Relaxed crystal structures

Bi2AlS4I (C2/m), relaxed in optB86b-vdW:
{"group": "C2/m", "cell": {"a": 12.063, "b": 3.833, "c": 9.819, "beta": 115.96}, "sites": [["Bi", "4i", 0.2097, 0, 0.7732], ["Al", "2a", 0, 0, 0], ["S", "4i", 0.1478, 0, 0.2584], ["S", "4i", 0.3907, 0, 0.0578], ["I", "2d", 0, 0.5, 0.5]]}

BiOI (P4/nmm), relaxed in optB86b-vdW:
{"group": "P4/nmm", "origin": 2, "cell": {"a": 4.01, "c": 9.212}, "sites": [["Bi", "2c", 0.25, 0.25, 0.1338], ["O", "2a", 0.75, 0.25, 0], ["I", "2c", 0.25, 0.25, 0.6666]]}

PbBiO2I (Cmcm), relaxed in optB86b-vdW:
{"group": "Cmcm", "cell": {"a": 5.816, "b": 13.466, "c": 5.75}, "sites": [["Pb", "4c", 0, 0.4045, 0.25], ["Bi", "4c", 0, 0.0805, 0.25], ["I", "4c", 0, 0.7461, 0.25], ["O", "8e", 0.2353, 0, 0]]}

LuBi2O4I (P4/mmm), relaxed in optB86b-vdW:
{"group": "P4/mmm", "cell": {"a": 3.891, "c": 9.562}, "sites": [["Lu", "1a", 0, 0, 0], ["Bi", "2h", 0.5, 0.5, 0.2571], ["O", "4i", 0, 0.5, 0.1398], ["I", "1b", 0, 0, 0.5]]}

Lu4BiO4I (Cmmm), relaxed in optB86b-vdW:
{"group": "Cmmm", "cell": {"a": 5.49, "b": 12.285, "c": 5.497}, "sites": [["Bi", "2a", 0, 0, 0], ["I", "2c", 0.5, 0, 0.5], ["Lu", "4i", 0, 0.3326, 0], ["Lu", "4j", 0, 0.1627, 0.5], ["O", "8m", 0.25, 0.25, 0.2548]]}

TlBi2O4I (P4/mmm), relaxed in optB86b-vdW:
{"group": "P4/mmm", "cell": {"a": 3.934, "c": 9.624}, "sites": [["Tl", "1a", 0, 0, 0], ["Bi", "2h", 0.5, 0.5, 0.2592], ["O", "4i", 0, 0.5, 0.1453], ["I", "1b", 0, 0, 0.5]]}

Bi2AuO4I (C2/m), relaxed in optB86b-vdW:
{"group": "C2/m", "cell": {"a": 5.851, "b": 5.533, "c": 9.435, "beta": 99.23}, "sites": [["Au", "2a", 0, 0, 0], ["Bi", "4i", 0.4515, 0, 0.2548], ["O", "8j", 0.1576, 0.2393, 0.1444], ["I", "2c", 0, 0, 0.5]]}

Lu2BiO4I (P4mm), relaxed in optB86b-vdW:
{"group": "P4mm", "cell": {"a": 3.861, "c": 9.423}, "sites": [["Lu", "1a", 0, 0, 0], ["Lu", "1b", 0.5, 0.5, 0.7659], ["Bi", "1b", 0.5, 0.5, 0.2677], ["O", "2c", 0.5, 0, 0.1522], ["O", "2c", 0.5, 0, 0.867], ["I", "1a", 0, 0, 0.5431]]}

Lu4BiO4I (P2/m), relaxed in optB86b-vdW:
{"group": "P2/m", "cell": {"a": 6.667, "b": 3.77, "c": 7.284, "beta": 90.8}, "sites": [["Bi", "1a", 0, 0, 0], ["I", "1e", 0.5, 0.5, 0], ["Lu", "2m", 0.3237, 0, 0.3236], ["Lu", "2n", 0.8398, 0.5, 0.303], ["O", "2m", 0.344, 0, 0.6286], ["O", "2n", 0.8299, 0.5, 0.6104]]}

BiHg3O4I (R3), relaxed in optB86b-vdW:
{"group": "R3", "cell": {"a": 9.116, "c": 9.895}, "sites": [["O", "3a", 0, 0, 0], ["Bi", "3a", 0, 0, 0.2936], ["I", "3a", 0, 0, 0.65], ["Hg", "9b", 0.1884, 0.2369, 0.9334], ["O", "9b", 0.3565, 0.4687, 0.864]]}
